Relaxed structures from a DFT study of the reaction SiH2* → SiH* + H* (decomposition of an adsorbed fragment; the group's H moves to a surface Ge atom that is two bonds from its site) bridging the two atoms of one dimer (Ge and Ge) on otherwise clean Ge(001)-2×1, strained by −3.0% in its plane

They can include metastable forms and reference structures, such as a clean host or a free molecule. Learned potentials proposed many of the starting structures, and made any amorphous part.

A slab (Ge112H36Si), relaxed in r2SCAN+rVV10 with the first 64 atoms held:
149
Lattice="15.5209 0 0 0 15.5209 0 0 0 25" pbc="T T F"
H 1.94 0.792 6
H 5.82 0.792 6
H 9.701 0.792 6
H 13.581 0.792 6
H 1.94 3.088 6
H 5.82 3.088 6
H 9.701 3.088 6
H 13.581 3.088 6
H 1.94 4.672 6
H 5.82 4.672 6
H 9.701 4.672 6
H 13.581 4.672 6
H 1.94 6.968 6
H 5.82 6.968 6
H 9.701 6.968 6
H 13.581 6.968 6
H 1.94 8.552 6
H 5.82 8.552 6
H 9.701 8.552 6
H 13.581 8.552 6
H 1.94 10.849 6
H 5.82 10.849 6
H 9.701 10.849 6
H 13.581 10.849 6
H 1.94 12.433 6
H 5.82 12.433 6
H 9.701 12.433 6
H 13.581 12.433 6
H 1.94 14.729 6
H 5.82 14.729 6
H 9.701 14.729 6
H 13.581 14.729 6
Ge 1.94 1.94 7.026
Ge 5.82 1.94 7.026
Ge 9.701 1.94 7.026
Ge 13.581 1.94 7.026
Ge 1.94 5.82 7.026
Ge 5.82 5.82 7.026
Ge 9.701 5.82 7.026
Ge 13.581 5.82 7.026
Ge 1.94 9.701 7.026
Ge 5.82 9.701 7.026
Ge 9.701 9.701 7.026
Ge 13.581 9.701 7.026
Ge 1.94 13.581 7.026
Ge 5.82 13.581 7.026
Ge 9.701 13.581 7.026
Ge 13.581 13.581 7.026
Ge 0 1.94 8.47
Ge 3.88 1.94 8.47
Ge 7.76 1.94 8.47
Ge 11.641 1.94 8.47
Ge 0 5.82 8.47
Ge 3.88 5.82 8.47
Ge 7.76 5.82 8.47
Ge 11.641 5.82 8.47
Ge 0 9.701 8.47
Ge 3.88 9.701 8.47
Ge 7.76 9.701 8.47
Ge 11.641 9.701 8.47
Ge 0 13.581 8.47
Ge 3.88 13.581 8.47
Ge 7.76 13.581 8.47
Ge 11.641 13.581 8.47
Ge 3.896 0 9.908
Ge 7.702 0 9.916
Ge 11.652 0 9.91
Ge 15.461 0 9.915
Ge 3.927 3.876 9.906
Ge 7.761 3.882 9.911
Ge 11.684 3.882 9.922
Ge 15.509 3.878 9.901
Ge 3.892 7.76 9.906
Ge 7.705 7.761 9.909
Ge 11.672 7.76 9.904
Ge 15.46 7.761 9.916
Ge 3.928 11.645 9.905
Ge 7.763 11.64 9.911
Ge 11.685 11.639 9.922
Ge 15.51 11.644 9.901
Ge 1.919 0.001 11.272
Ge 9.674 0.001 11.284
Ge 1.958 3.883 11.275
Ge 9.719 3.922 11.313
Ge 1.917 7.76 11.274
Ge 9.687 7.761 11.251
Ge 1.959 11.642 11.274
Ge 9.72 11.603 11.315
Ge 5.791 0 11.441
Ge 13.548 -0.001 11.438
Ge 5.844 3.86 11.405
Ge 13.616 3.873 11.418
Ge 5.793 7.759 11.426
Ge 13.556 7.76 11.45
Ge 13.616 11.646 11.419
Ge 5.845 11.659 11.405
Ge 1.939 1.941 12.695
Ge 9.706 1.953 12.703
Ge 1.937 5.822 12.703
Ge 9.746 5.88 12.731
Ge 9.745 9.643 12.731
Ge 1.938 9.701 12.698
Ge 1.941 13.583 12.698
Ge 9.707 13.572 12.708
Ge 5.82 1.944 12.922
Ge 13.586 1.942 12.917
Ge 5.793 5.792 12.874
Ge 13.579 5.792 12.909
Ge 5.793 9.726 12.874
Ge 13.579 9.727 12.911
Ge 5.821 13.576 12.92
Ge 13.586 13.577 12.917
Ge 7.806 5.837 14.228
Ge 7.805 9.68 14.227
Ge 0.071 1.802 14.303
Ge 7.831 1.791 14.31
Ge 3.808 2.079 14.301
Ge 11.579 2.077 14.306
Ge 3.817 5.675 14.3
Ge 11.588 5.732 14.307
Ge 0.06 5.957 14.301
Ge 0.062 9.56 14.298
Ge 3.815 9.842 14.296
Ge 11.585 9.789 14.308
Ge 3.814 13.439 14.305
Ge 11.582 13.442 14.312
Ge 0.07 13.715 14.305
Ge 7.828 13.725 14.313
Ge 10.669 -0.001 15.125
Ge 0.975 3.883 15.122
Ge 2.92 7.758 15.111
Ge 0.979 11.634 15.118
Ge 2.902 15.519 15.118
Ge 8.796 3.83 15.156
Ge 8.79 11.686 15.16
Ge 11.638 7.761 15.638
Ge 7.853 7.759 15.701
Ge 0.535 -0.001 15.973
Ge 8.297 -0.002 15.981
Ge 3.346 3.878 15.974
Ge 11.165 3.9 15.966
Ge 0.545 7.759 15.967
Ge 3.349 11.637 15.973
Ge 11.16 11.619 15.969
H 6.524 7.76 16.48
H 12.935 7.762 16.473
Si 9.767 7.76 17.102
H 9.728 6.552 17.971
H 9.727 8.969 17.969

A slab (Ge112H34Si), relaxed in r2SCAN+rVV10 with the first 64 atoms held:
147
Lattice="15.5209 0 0 0 15.5209 0 0 0 25" pbc="T T F"
H 1.94 0.792 6
H 5.82 0.792 6
H 9.701 0.792 6
H 13.581 0.792 6
H 1.94 3.088 6
H 5.82 3.088 6
H 9.701 3.088 6
H 13.581 3.088 6
H 1.94 4.672 6
H 5.82 4.672 6
H 9.701 4.672 6
H 13.581 4.672 6
H 1.94 6.968 6
H 5.82 6.968 6
H 9.701 6.968 6
H 13.581 6.968 6
H 1.94 8.552 6
H 5.82 8.552 6
H 9.701 8.552 6
H 13.581 8.552 6
H 1.94 10.849 6
H 5.82 10.849 6
H 9.701 10.849 6
H 13.581 10.849 6
H 1.94 12.433 6
H 5.82 12.433 6
H 9.701 12.433 6
H 13.581 12.433 6
H 1.94 14.729 6
H 5.82 14.729 6
H 9.701 14.729 6
H 13.581 14.729 6
Ge 1.94 1.94 7.026
Ge 5.82 1.94 7.026
Ge 9.701 1.94 7.026
Ge 13.581 1.94 7.026
Ge 1.94 5.82 7.026
Ge 5.82 5.82 7.026
Ge 9.701 5.82 7.026
Ge 13.581 5.82 7.026
Ge 1.94 9.701 7.026
Ge 5.82 9.701 7.026
Ge 9.701 9.701 7.026
Ge 13.581 9.701 7.026
Ge 1.94 13.581 7.026
Ge 5.82 13.581 7.026
Ge 9.701 13.581 7.026
Ge 13.581 13.581 7.026
Ge 0 1.94 8.47
Ge 3.88 1.94 8.47
Ge 7.76 1.94 8.47
Ge 11.641 1.94 8.47
Ge 0 5.82 8.47
Ge 3.88 5.82 8.47
Ge 7.76 5.82 8.47
Ge 11.641 5.82 8.47
Ge 0 9.701 8.47
Ge 3.88 9.701 8.47
Ge 7.76 9.701 8.47
Ge 11.641 9.701 8.47
Ge 0 13.581 8.47
Ge 3.88 13.581 8.47
Ge 7.76 13.581 8.47
Ge 11.641 13.581 8.47
Ge 3.899 0 9.909
Ge 7.707 0 9.918
Ge 11.653 0 9.909
Ge 15.465 0 9.914
Ge 3.932 3.879 9.911
Ge 7.747 3.879 9.901
Ge 11.692 3.879 9.913
Ge 15.506 3.88 9.905
Ge 3.897 7.76 9.909
Ge 7.708 7.761 9.918
Ge 11.664 7.76 9.907
Ge 15.46 7.761 9.918
Ge 3.932 11.642 9.911
Ge 7.747 11.642 9.902
Ge 11.692 11.641 9.914
Ge 15.506 11.641 9.905
Ge 9.68 0 11.285
Ge 1.959 3.88 11.273
Ge 9.714 3.904 11.273
Ge 1.919 7.759 11.274
Ge 9.69 7.761 11.277
Ge 1.959 11.641 11.274
Ge 9.714 11.619 11.274
Ge 1.922 15.519 11.273
Ge 5.795 0 11.441
Ge 13.551 0 11.432
Ge 5.849 3.872 11.421
Ge 13.61 3.875 11.428
Ge 5.796 7.76 11.439
Ge 13.549 7.761 11.449
Ge 5.848 11.648 11.421
Ge 13.61 11.644 11.428
Ge 1.944 1.939 12.696
Ge 9.709 1.957 12.692
Ge 1.938 5.819 12.699
Ge 9.726 5.837 12.708
Ge 1.938 9.7 12.697
Ge 9.725 9.685 12.707
Ge 1.944 13.58 12.7
Ge 9.709 13.566 12.696
Ge 5.827 1.944 12.923
Ge 13.586 1.938 12.917
Ge 5.817 5.804 12.905
Ge 13.57 5.802 12.92
Ge 5.816 9.716 12.905
Ge 13.569 9.718 12.922
Ge 5.827 13.576 12.921
Ge 13.586 13.582 12.915
Ge 0.073 1.801 14.301
Ge 7.842 1.805 14.304
Ge 3.815 2.082 14.302
Ge 11.58 2.081 14.302
Ge 3.814 5.68 14.301
Ge 11.554 5.685 14.314
Ge 7.835 5.882 14.278
Ge 0.061 5.953 14.298
Ge 0.062 9.566 14.297
Ge 7.833 9.633 14.278
Ge 3.813 9.845 14.301
Ge 11.552 9.838 14.315
Ge 3.818 13.443 14.304
Ge 11.582 13.441 14.304
Ge 0.071 13.718 14.303
Ge 7.84 13.71 14.305
Ge 2.907 0.002 15.119
Ge 10.667 0 15.109
Ge 0.978 3.88 15.121
Ge 2.905 7.762 15.114
Ge 0.978 11.639 15.121
Ge 8.788 3.851 15.164
Ge 8.785 11.664 15.165
Ge 11.333 7.761 15.522
Ge 7.85 7.757 15.819
Ge 0.539 0 15.972
Ge 3.347 3.881 15.974
Ge 11.16 3.876 15.994
Ge 0.528 7.76 15.965
Ge 3.348 11.642 15.975
Ge 11.158 11.645 15.995
Ge 8.303 15.519 15.965
Si 9.781 7.76 17.244
H 9.779 6.534 18.081
H 9.775 8.986 18.08

A slab (Ge112H34Si), relaxed in r2SCAN+rVV10 with the first 64 atoms held:
147
Lattice="15.5209 0 0 0 15.5209 0 0 0 25" pbc="T T F"
H 1.94 0.792 6
H 5.82 0.792 6
H 9.701 0.792 6
H 13.581 0.792 6
H 1.94 3.088 6
H 5.82 3.088 6
H 9.701 3.088 6
H 13.581 3.088 6
H 1.94 4.672 6
H 5.82 4.672 6
H 9.701 4.672 6
H 13.581 4.672 6
H 1.94 6.968 6
H 5.82 6.968 6
H 9.701 6.968 6
H 13.581 6.968 6
H 1.94 8.552 6
H 5.82 8.552 6
H 9.701 8.552 6
H 13.581 8.552 6
H 1.94 10.849 6
H 5.82 10.849 6
H 9.701 10.849 6
H 13.581 10.849 6
H 1.94 12.433 6
H 5.82 12.433 6
H 9.701 12.433 6
H 13.581 12.433 6
H 1.94 14.729 6
H 5.82 14.729 6
H 9.701 14.729 6
H 13.581 14.729 6
Ge 1.94 1.94 7.026
Ge 5.82 1.94 7.026
Ge 9.701 1.94 7.026
Ge 13.581 1.94 7.026
Ge 1.94 5.82 7.026
Ge 5.82 5.82 7.026
Ge 9.701 5.82 7.026
Ge 13.581 5.82 7.026
Ge 1.94 9.701 7.026
Ge 5.82 9.701 7.026
Ge 9.701 9.701 7.026
Ge 13.581 9.701 7.026
Ge 1.94 13.581 7.026
Ge 5.82 13.581 7.026
Ge 9.701 13.581 7.026
Ge 13.581 13.581 7.026
Ge 0 1.94 8.47
Ge 3.88 1.94 8.47
Ge 7.76 1.94 8.47
Ge 11.641 1.94 8.47
Ge 0 5.82 8.47
Ge 3.88 5.82 8.47
Ge 7.76 5.82 8.47
Ge 11.641 5.82 8.47
Ge 0 9.701 8.47
Ge 3.88 9.701 8.47
Ge 7.76 9.701 8.47
Ge 11.641 9.701 8.47
Ge 0 13.581 8.47
Ge 3.88 13.581 8.47
Ge 7.76 13.581 8.47
Ge 11.641 13.581 8.47
Ge 3.901 -0.001 9.912
Ge 15.467 -0.001 9.914
Ge 3.932 3.882 9.917
Ge 7.749 3.883 9.915
Ge 11.674 3.883 9.925
Ge 15.492 3.888 9.916
Ge 3.899 7.761 9.907
Ge 7.708 7.756 9.911
Ge 11.665 7.76 9.903
Ge 15.465 7.76 9.915
Ge 0.006 11.647 9.893
Ge 3.936 11.644 9.91
Ge 7.762 11.636 9.907
Ge 11.68 11.638 9.917
Ge 7.706 15.519 9.915
Ge 11.655 15.517 9.903
Ge 1.922 0.005 11.274
Ge 1.952 3.89 11.278
Ge 9.711 3.881 11.324
Ge 9.694 7.699 11.267
Ge 1.921 7.768 11.272
Ge 1.968 11.646 11.278
Ge 9.716 11.563 11.308
Ge 9.686 15.509 11.27
Ge 5.798 0.005 11.445
Ge 13.549 0.015 11.426
Ge 5.851 3.866 11.438
Ge 13.581 3.899 11.448
Ge 5.797 7.752 11.435
Ge 13.552 7.776 11.442
Ge 5.854 11.645 11.413
Ge 13.625 11.68 11.385
Ge 1.933 1.946 12.697
Ge 9.659 1.908 12.698
Ge 1.922 5.834 12.703
Ge 9.734 9.597 12.719
Ge 1.949 9.703 12.7
Ge 9.702 13.546 12.67
Ge 1.946 13.588 12.703
Ge 9.702 5.821 12.755
Ge 13.557 1.942 12.926
Ge 5.837 5.814 12.927
Ge 5.826 9.717 12.904
Ge 13.6 9.771 12.875
Ge 5.829 13.571 12.924
Ge 13.585 13.589 12.916
Ge 5.844 1.936 12.954
Ge 13.519 5.846 12.966
Ge 11.613 9.756 14.242
Ge 0.058 1.82 14.297
Ge 7.863 1.844 14.324
Ge 3.809 2.084 14.294
Ge 11.539 2.105 14.277
Ge 3.812 5.685 14.299
Ge 7.856 5.833 14.348
Ge 0.041 5.986 14.315
Ge 7.826 9.53 14.273
Ge 0.062 9.585 14.284
Ge 3.822 9.836 14.299
Ge 3.819 13.444 14.309
Ge 11.561 13.417 14.275
Ge 0.068 13.733 14.306
Ge 7.85 13.68 14.298
Ge 11.5 5.822 14.432
Ge 2.899 0.006 15.119
Ge 10.593 0 15.098
Ge 0.962 3.9 15.123
Ge 2.895 7.761 15.134
Ge 8.802 11.594 15.132
Ge 0.985 11.652 15.117
Ge 8.536 3.824 15.596
Ge 12.076 7.925 15.877
Ge 0.531 0.017 15.973
Ge 3.336 3.884 15.97
Ge 11.041 3.859 16.009
Ge 7.629 7.726 15.983
Ge 0.494 7.79 15.982
Ge 3.351 11.638 15.974
Ge 11.151 11.576 15.975
Ge 8.262 15.505 15.977
Si 9.912 7.174 16.344
H 7.786 3.84 16.945
H 9.965 6.015 17.294

A slab (Ge112H34Si), relaxed in r2SCAN+rVV10 with the first 64 atoms held:
147
Lattice="15.5209 0 0 0 15.5209 0 0 0 25" pbc="T T F"
H 1.94 0.792 6
H 5.82 0.792 6
H 9.701 0.792 6
H 13.581 0.792 6
H 1.94 3.088 6
H 5.82 3.088 6
H 9.701 3.088 6
H 13.581 3.088 6
H 1.94 4.672 6
H 5.82 4.672 6
H 9.701 4.672 6
H 13.581 4.672 6
H 1.94 6.968 6
H 5.82 6.968 6
H 9.701 6.968 6
H 13.581 6.968 6
H 1.94 8.552 6
H 5.82 8.552 6
H 9.701 8.552 6
H 13.581 8.552 6
H 1.94 10.849 6
H 5.82 10.849 6
H 9.701 10.849 6
H 13.581 10.849 6
H 1.94 12.433 6
H 5.82 12.433 6
H 9.701 12.433 6
H 13.581 12.433 6
H 1.94 14.729 6
H 5.82 14.729 6
H 9.701 14.729 6
H 13.581 14.729 6
Ge 1.94 1.94 7.026
Ge 5.82 1.94 7.026
Ge 9.701 1.94 7.026
Ge 13.581 1.94 7.026
Ge 1.94 5.82 7.026
Ge 5.82 5.82 7.026
Ge 9.701 5.82 7.026
Ge 13.581 5.82 7.026
Ge 1.94 9.701 7.026
Ge 5.82 9.701 7.026
Ge 9.701 9.701 7.026
Ge 13.581 9.701 7.026
Ge 1.94 13.581 7.026
Ge 5.82 13.581 7.026
Ge 9.701 13.581 7.026
Ge 13.581 13.581 7.026
Ge 0 1.94 8.47
Ge 3.88 1.94 8.47
Ge 7.76 1.94 8.47
Ge 11.641 1.94 8.47
Ge 0 5.82 8.47
Ge 3.88 5.82 8.47
Ge 7.76 5.82 8.47
Ge 11.641 5.82 8.47
Ge 0 9.701 8.47
Ge 3.88 9.701 8.47
Ge 7.76 9.701 8.47
Ge 11.641 9.701 8.47
Ge 0 13.581 8.47
Ge 3.88 13.581 8.47
Ge 7.76 13.581 8.47
Ge 11.641 13.581 8.47
Ge 3.901 0.001 9.912
Ge 7.707 0.002 9.92
Ge 15.463 0.002 9.915
Ge 3.934 3.877 9.909
Ge 7.749 3.881 9.912
Ge 11.693 3.881 9.916
Ge 15.51 3.879 9.903
Ge 3.895 7.759 9.903
Ge 7.717 7.762 9.914
Ge 11.664 7.762 9.906
Ge 15.466 7.761 9.913
Ge 3.922 11.646 9.902
Ge 7.749 11.632 9.915
Ge 11.684 11.634 9.926
Ge 15.509 11.646 9.896
Ge 11.653 15.518 9.91
Ge 1.919 0.005 11.272
Ge 9.683 0.003 11.283
Ge 1.962 3.881 11.273
Ge 9.722 3.852 11.285
Ge 9.694 7.738 11.28
Ge 1.923 7.759 11.272
Ge 1.955 11.649 11.273
Ge 9.712 11.619 11.317
Ge 5.796 0.021 11.447
Ge 13.548 0.018 11.434
Ge 5.843 3.861 11.426
Ge 13.615 3.873 11.422
Ge 5.799 7.754 11.42
Ge 13.554 7.762 11.436
Ge 5.833 11.672 11.409
Ge 13.617 11.668 11.417
Ge 1.937 1.943 12.7
Ge 9.679 1.926 12.725
Ge 1.936 5.822 12.7
Ge 9.709 5.813 12.696
Ge 1.942 9.704 12.686
Ge 1.936 13.586 12.699
Ge 9.695 13.577 12.71
Ge 9.736 9.635 12.755
Ge 13.553 1.95 12.93
Ge 5.799 5.809 12.891
Ge 13.573 5.807 12.9
Ge 5.765 9.724 12.855
Ge 13.612 9.733 12.885
Ge 5.817 13.592 12.92
Ge 13.581 13.6 12.912
Ge 5.85 1.948 12.955
Ge 7.826 5.712 14.229
Ge 7.758 9.737 14.239
Ge 0.055 1.806 14.296
Ge 7.87 1.889 14.332
Ge 3.815 2.085 14.301
Ge 11.554 2.14 14.329
Ge 11.563 5.64 14.268
Ge 3.813 5.674 14.304
Ge 0.055 5.955 14.291
Ge 0.076 9.572 14.289
Ge 3.802 9.848 14.299
Ge 11.638 9.895 14.298
Ge 3.808 13.454 14.302
Ge 11.572 13.506 14.294
Ge 0.062 13.729 14.304
Ge 7.813 13.773 14.322
Ge 2.896 0.012 15.12
Ge 10.64 0.056 15.121
Ge 0.97 3.881 15.118
Ge 2.905 7.758 15.107
Ge 0.979 11.651 15.115
Ge 8.791 11.734 15.143
Ge 11.201 7.758 15.341
Ge 8.291 7.727 15.45
Ge 8.558 3.851 15.596
Ge 0.527 0.011 15.971
Ge 8.276 0.051 15.972
Ge 3.339 3.878 15.977
Ge 11.09 3.925 16.017
Ge 0.529 7.763 15.956
Ge 3.348 11.65 15.972
Ge 11.155 11.693 15.962
H 7.777 3.913 16.925
Si 9.793 7.948 17.217
H 9.729 9.458 17.313

A slab (Ge112H34Si), relaxed in r2SCAN+rVV10 with the first 64 atoms held:
147
Lattice="15.5209 0 0 0 15.5209 0 0 0 25" pbc="T T F"
H 1.94 0.792 6
H 5.82 0.792 6
H 9.701 0.792 6
H 13.581 0.792 6
H 1.94 3.088 6
H 5.82 3.088 6
H 9.701 3.088 6
H 13.581 3.088 6
H 1.94 4.672 6
H 5.82 4.672 6
H 9.701 4.672 6
H 13.581 4.672 6
H 1.94 6.968 6
H 5.82 6.968 6
H 9.701 6.968 6
H 13.581 6.968 6
H 1.94 8.552 6
H 5.82 8.552 6
H 9.701 8.552 6
H 13.581 8.552 6
H 1.94 10.849 6
H 5.82 10.849 6
H 9.701 10.849 6
H 13.581 10.849 6
H 1.94 12.433 6
H 5.82 12.433 6
H 9.701 12.433 6
H 13.581 12.433 6
H 1.94 14.729 6
H 5.82 14.729 6
H 9.701 14.729 6
H 13.581 14.729 6
Ge 1.94 1.94 7.026
Ge 5.82 1.94 7.026
Ge 9.701 1.94 7.026
Ge 13.581 1.94 7.026
Ge 1.94 5.82 7.026
Ge 5.82 5.82 7.026
Ge 9.701 5.82 7.026
Ge 13.581 5.82 7.026
Ge 1.94 9.701 7.026
Ge 5.82 9.701 7.026
Ge 9.701 9.701 7.026
Ge 13.581 9.701 7.026
Ge 1.94 13.581 7.026
Ge 5.82 13.581 7.026
Ge 9.701 13.581 7.026
Ge 13.581 13.581 7.026
Ge 0 1.94 8.47
Ge 3.88 1.94 8.47
Ge 7.76 1.94 8.47
Ge 11.641 1.94 8.47
Ge 0 5.82 8.47
Ge 3.88 5.82 8.47
Ge 7.76 5.82 8.47
Ge 11.641 5.82 8.47
Ge 0 9.701 8.47
Ge 3.88 9.701 8.47
Ge 7.76 9.701 8.47
Ge 11.641 9.701 8.47
Ge 0 13.581 8.47
Ge 3.88 13.581 8.47
Ge 7.76 13.581 8.47
Ge 11.641 13.581 8.47
Ge 3.905 0 9.909
Ge 7.711 0.004 9.918
Ge 11.659 0.001 9.904
Ge 15.47 0.001 9.915
Ge 3.925 3.877 9.905
Ge 7.763 3.885 9.909
Ge 11.678 3.881 9.92
Ge 15.514 3.877 9.9
Ge 3.892 7.761 9.909
Ge 7.702 7.764 9.907
Ge 11.66 7.764 9.904
Ge 15.463 7.758 9.912
Ge 3.94 11.638 9.918
Ge 7.757 11.64 9.918
Ge 11.68 11.634 9.919
Ge 15.503 11.637 9.913
Ge 9.691 0.012 11.276
Ge 1.96 3.884 11.278
Ge 9.718 3.959 11.316
Ge 1.915 7.758 11.276
Ge 9.675 7.822 11.263
Ge 1.961 11.642 11.279
Ge 9.717 11.637 11.322
Ge 1.927 15.518 11.272
Ge 5.844 3.858 11.397
Ge 13.614 3.86 11.406
Ge 13.552 7.747 11.438
Ge 5.793 7.761 11.433
Ge 5.857 11.641 11.441
Ge 13.591 11.623 11.435
Ge 5.8 15.503 11.441
Ge 13.554 15.518 11.432
Ge 1.939 1.939 12.692
Ge 9.702 1.975 12.681
Ge 1.944 5.823 12.709
Ge 9.738 5.931 12.721
Ge 1.937 9.698 12.698
Ge 1.948 13.584 12.705
Ge 9.683 13.605 12.697
Ge 9.683 9.698 12.755
Ge 5.818 1.94 12.919
Ge 13.581 1.937 12.925
Ge 5.812 5.784 12.879
Ge 13.577 5.769 12.902
Ge 5.866 9.695 12.941
Ge 13.552 9.683 12.941
Ge 13.592 13.573 12.916
Ge 5.863 13.582 12.954
Ge 7.811 5.947 14.232
Ge 0.073 1.791 14.303
Ge 7.837 1.791 14.289
Ge 3.805 2.055 14.299
Ge 11.563 2.14 14.296
Ge 3.83 5.66 14.3
Ge 0.056 5.945 14.295
Ge 11.594 5.867 14.29
Ge 0.056 9.536 14.312
Ge 3.822 9.807 14.291
Ge 3.831 13.415 14.304
Ge 7.883 13.525 14.316
Ge 11.568 13.54 14.273
Ge 0.076 13.698 14.307
Ge 11.516 9.643 14.363
Ge 7.857 9.72 14.405
Ge 10.588 0.064 15.139
Ge 0.983 3.873 15.115
Ge 8.806 3.889 15.122
Ge 2.914 7.735 15.126
Ge 0.982 11.612 15.123
Ge 2.906 15.49 15.119
Ge 10.784 11.651 15.63
Ge 12.006 7.693 15.934
Ge 3.35 3.862 15.971
Ge 11.143 3.98 15.96
Ge 0.522 7.733 15.983
Ge 7.518 7.724 15.963
Ge 3.358 11.613 15.97
Ge 8.281 11.689 15.957
Ge 0.535 15.506 15.974
Ge 8.246 15.475 15.954
Si 9.767 8.31 16.348
H 11.569 11.679 16.958
H 9.757 9.504 17.255

A slab (Ge112H36Si), relaxed in r2SCAN+rVV10 with the first 64 atoms held:
149
Lattice="15.5209 0 0 0 15.5209 0 0 0 25" pbc="T T F"
H 1.94 0.792 6
H 5.82 0.792 6
H 9.701 0.792 6
H 13.581 0.792 6
H 1.94 3.088 6
H 5.82 3.088 6
H 9.701 3.088 6
H 13.581 3.088 6
H 1.94 4.672 6
H 5.82 4.672 6
H 9.701 4.672 6
H 13.581 4.672 6
H 1.94 6.968 6
H 5.82 6.968 6
H 9.701 6.968 6
H 13.581 6.968 6
H 1.94 8.552 6
H 5.82 8.552 6
H 9.701 8.552 6
H 13.581 8.552 6
H 1.94 10.849 6
H 5.82 10.849 6
H 9.701 10.849 6
H 13.581 10.849 6
H 1.94 12.433 6
H 5.82 12.433 6
H 9.701 12.433 6
H 13.581 12.433 6
H 1.94 14.729 6
H 5.82 14.729 6
H 9.701 14.729 6
H 13.581 14.729 6
Ge 1.94 1.94 7.026
Ge 5.82 1.94 7.026
Ge 9.701 1.94 7.026
Ge 13.581 1.94 7.026
Ge 1.94 5.82 7.026
Ge 5.82 5.82 7.026
Ge 9.701 5.82 7.026
Ge 13.581 5.82 7.026
Ge 1.94 9.701 7.026
Ge 5.82 9.701 7.026
Ge 9.701 9.701 7.026
Ge 13.581 9.701 7.026
Ge 1.94 13.581 7.026
Ge 5.82 13.581 7.026
Ge 9.701 13.581 7.026
Ge 13.581 13.581 7.026
Ge 0 1.94 8.47
Ge 3.88 1.94 8.47
Ge 7.76 1.94 8.47
Ge 11.641 1.94 8.47
Ge 0 5.82 8.47
Ge 3.88 5.82 8.47
Ge 7.76 5.82 8.47
Ge 11.641 5.82 8.47
Ge 0 9.701 8.47
Ge 3.88 9.701 8.47
Ge 7.76 9.701 8.47
Ge 11.641 9.701 8.47
Ge 0 13.581 8.47
Ge 3.88 13.581 8.47
Ge 7.76 13.581 8.47
Ge 11.641 13.581 8.47
Ge 3.903 -0.001 9.91
Ge 15.471 -0.001 9.912
Ge 3.933 3.878 9.912
Ge 7.741 3.88 9.903
Ge 11.681 3.88 9.909
Ge 15.506 3.88 9.906
Ge 3.9 7.76 9.91
Ge 7.709 7.762 9.916
Ge 11.664 7.762 9.907
Ge 15.464 7.762 9.916
Ge 3.932 11.642 9.911
Ge 7.75 11.643 9.904
Ge 11.689 11.642 9.915
Ge 15.504 11.642 9.907
Ge 7.71 15.519 9.917
Ge 11.654 15.518 9.904
Ge 1.925 -0.001 11.273
Ge 9.687 0.003 11.279
Ge 1.958 3.88 11.275
Ge 9.709 3.904 11.273
Ge 1.922 7.759 11.274
Ge 9.69 7.756 11.274
Ge 1.959 11.641 11.273
Ge 9.715 11.617 11.282
Ge 5.799 0.004 11.443
Ge 5.845 3.867 11.429
Ge 13.599 3.879 11.417
Ge 5.8 7.754 11.441
Ge 13.552 7.769 11.444
Ge 5.849 11.648 11.421
Ge 13.605 11.645 11.431
Ge 13.555 15.517 11.424
Ge 1.939 1.939 12.698
Ge 9.664 1.95 12.672
Ge 1.937 5.82 12.701
Ge 9.689 5.841 12.697
Ge 1.939 9.7 12.697
Ge 9.727 9.679 12.709
Ge 1.943 13.581 12.699
Ge 9.706 13.571 12.697
Ge 5.835 1.938 12.935
Ge 13.598 1.939 12.898
Ge 5.823 5.804 12.913
Ge 13.582 5.806 12.906
Ge 5.816 9.715 12.904
Ge 13.566 9.72 12.927
Ge 5.824 13.576 12.921
Ge 13.583 13.585 12.918
Ge 11.56 1.964 14.233
Ge 0.068 1.8 14.306
Ge 7.864 1.837 14.296
Ge 3.814 2.08 14.301
Ge 3.815 5.678 14.3
Ge 7.851 5.837 14.275
Ge 11.544 5.809 14.256
Ge 0.061 5.955 14.301
Ge 0.062 9.567 14.295
Ge 7.833 9.64 14.279
Ge 3.813 9.844 14.301
Ge 11.548 9.826 14.323
Ge 3.816 13.444 14.306
Ge 11.579 13.427 14.312
Ge 0.07 13.717 14.303
Ge 7.836 13.707 14.309
Ge 2.903 0.003 15.12
Ge 0.975 3.881 15.123
Ge 2.905 7.76 15.115
Ge 0.98 11.639 15.121
Ge 10.606 15.469 15.143
Ge 8.79 11.666 15.17
Ge 8.414 3.849 15.538
Ge 10.892 3.876 15.564
Ge 11.381 7.789 15.604
Ge 7.88 7.739 15.77
Ge 8.241 0.015 15.963
Ge 3.344 3.879 15.973
Ge 0.526 7.764 15.966
Ge 3.348 11.642 15.975
Ge 11.162 11.633 15.997
Ge 0.533 15.518 15.974
H 7.877 3.875 16.978
H 11.505 3.856 16.972
Si 9.738 7.726 17.254
H 9.747 6.47 18.047
H 9.732 8.917 18.139
